Relaxed crystal structures

Mo4GaSi7 (Pm), relaxed in r2SCAN:
{"group": "Pm", "cell": {"a": 6.085, "b": 3.327, "c": 8.468, "beta": 89.86}, "sites": [["Mo", "1a", 0.2514, 0, 0.3261], ["Mo", "1a", 0.7503, 0, 0.1806], ["Mo", "1b", 0.2493, 0.5, 0.8366], ["Mo", "1b", 0.7309, 0.5, 0.6825], ["Ga", "1a", 0.0635, 0, 0.6305], ["Si", "1a", 0.5645, 0, 0.8874], ["Si", "1b", 0.4279, 0.5, 0.1252], ["Si", "1b", 0.9278, 0.5, 0.3847], ["Si", "1a", 0.1326, 0, 0.0433], ["Si", "1a", 0.6295, 0, 0.4679], ["Si", "1b", 0.3573, 0.5, 0.5432], ["Si", "1b", 0.8629, 0.5, 0.9661]]}

Mo6GaSi11 (P21/m), relaxed in r2SCAN:
{"group": "P2_1/m", "cell": {"a": 6.071, "b": 9.987, "c": 8.436, "beta": 89.93}, "sites": [["Mo", "2e", 0.2561, 0.75, 0.3207], ["Mo", "4f", 0.2575, 0.081, 0.3242], ["Mo", "2e", 0.7536, 0.75, 0.1737], ["Mo", "4f", 0.7496, 0.0801, 0.1724], ["Ga", "2e", 0.0679, 0.75, 0.6225], ["Si", "4f", 0.0676, 0.0827, 0.622], ["Si", "2e", 0.5672, 0.75, 0.878], ["Si", "4f", 0.5682, 0.0838, 0.881], ["Si", "2e", 0.1362, 0.75, 0.0355], ["Si", "4f", 0.1344, 0.0835, 0.0392], ["Si", "2e", 0.6372, 0.75, 0.4625], ["Si", "4f", 0.6349, 0.0838, 0.4625]]}

Mo2RePt3 (Pmma), relaxed in PBEsol:
{"group": "Pmma", "cell": {"a": 4.443, "b": 8.153, "c": 4.896}, "sites": [["Re", "2e", 0.25, 0, 0.847], ["Mo", "4k", 0.25, 0.3329, 0.8369], ["Pt", "2f", 0.25, 0.5, 0.336], ["Pt", "4k", 0.25, 0.1652, 0.3386]]}

Mo3CoPt2 (Pmma), relaxed in PBEsol:
{"group": "Pmma", "cell": {"a": 4.384, "b": 8.04, "c": 4.812}, "sites": [["Mo", "2e", 0.25, 0, 0.8341], ["Mo", "4k", 0.25, 0.344, 0.8295], ["Co", "2f", 0.25, 0.5, 0.3383], ["Pt", "4k", 0.25, 0.1723, 0.3326]]}

Mo3OsPt2 (Pmma), relaxed in PBEsol:
{"group": "Pmma", "cell": {"a": 4.442, "b": 8.235, "c": 4.847}, "sites": [["Mo", "2e", 0.25, 0, 0.8339], ["Mo", "4k", 0.25, 0.3402, 0.8335], ["Os", "2f", 0.25, 0.5, 0.3192], ["Pt", "4k", 0.25, 0.1656, 0.3319]]}

Mo2ReIr3 (Pmma), relaxed in r2SCAN:
{"group": "Pmma", "cell": {"a": 4.402, "b": 8.245, "c": 4.816}, "sites": [["Re", "2e", 0.25, 0, 0.8364], ["Mo", "4k", 0.25, 0.3325, 0.8297], ["Ir", "2f", 0.25, 0.5, 0.3241], ["Ir", "4k", 0.25, 0.1641, 0.329]]}

Mo3RhPt2 (Pmma), relaxed in PBEsol:
{"group": "Pmma", "cell": {"a": 4.426, "b": 8.152, "c": 4.872}, "sites": [["Mo", "2e", 0.25, 0, 0.8353], ["Mo", "4k", 0.25, 0.338, 0.833], ["Rh", "2f", 0.25, 0.5, 0.331], ["Pt", "4k", 0.25, 0.1676, 0.3335]]}

Mo3OsPt2 (Pmma), relaxed in r2SCAN:
{"group": "Pmma", "cell": {"a": 4.462, "b": 8.28, "c": 4.877}, "sites": [["Mo", "2e", 0.25, 0, 0.8347], ["Mo", "4k", 0.25, 0.3409, 0.8339], ["Os", "2f", 0.25, 0.5, 0.3173], ["Pt", "4k", 0.25, 0.1656, 0.3321]]}

Mo3OsPt2 (P21/m), relaxed in r2SCAN:
{"group": "P2_1/m", "cell": {"a": 8.271, "b": 4.457, "c": 4.881, "beta": 90.02}, "sites": [["Mo", "2e", -0.0038, 0.25, 0.8325], ["Mo", "2e", 0.3303, 0.25, 0.8334], ["Mo", "2e", 0.6724, 0.25, 0.8343], ["Os", "2e", 0.1672, 0.25, 0.317], ["Pt", "2e", 0.5016, 0.25, 0.332], ["Pt", "2e", 0.8333, 0.25, 0.3342]]}

Mo3OsPt2 (P4/mmm), relaxed in r2SCAN:
{"group": "P4/mmm", "cell": {"a": 2.739, "c": 12.047}, "sites": [["Os", "1a", 0, 0, 0], ["Pt", "2g", 0, 0, 0.3318], ["Mo", "2h", 0.5, 0.5, 0.1577], ["Mo", "1d", 0.5, 0.5, 0.5]]}

Mo3OsPt2 (P21/m), relaxed in r2SCAN:
{"group": "P2_1/m", "cell": {"a": 9.616, "b": 4.451, "c": 9.622, "beta": 118.85}, "sites": [["Mo", "2e", 0.0024, 0.25, 0.3323], ["Mo", "2e", 0.1693, 0.25, 0.1732], ["Mo", "2e", 0.3413, 0.25, 0.9989], ["Mo", "2e", 0.4954, 0.25, 0.838], ["Mo", "2e", 0.6676, 0.25, 0.6604], ["Mo", "2e", 0.8291, 0.25, 0.5023], ["Os", "2e", 0.3228, 0.25, 0.4904], ["Os", "2e", 0.6589, 0.25, 0.1574], ["Pt", "2e", 0.1663, 0.25, 0.6676], ["Pt", "2e", 0.5024, 0.25, 0.3351], ["Pt", "2e", 0.8345, 0.25, 0.9992], ["Pt", "2e", 0.9978, 0.25, 0.8313]]}
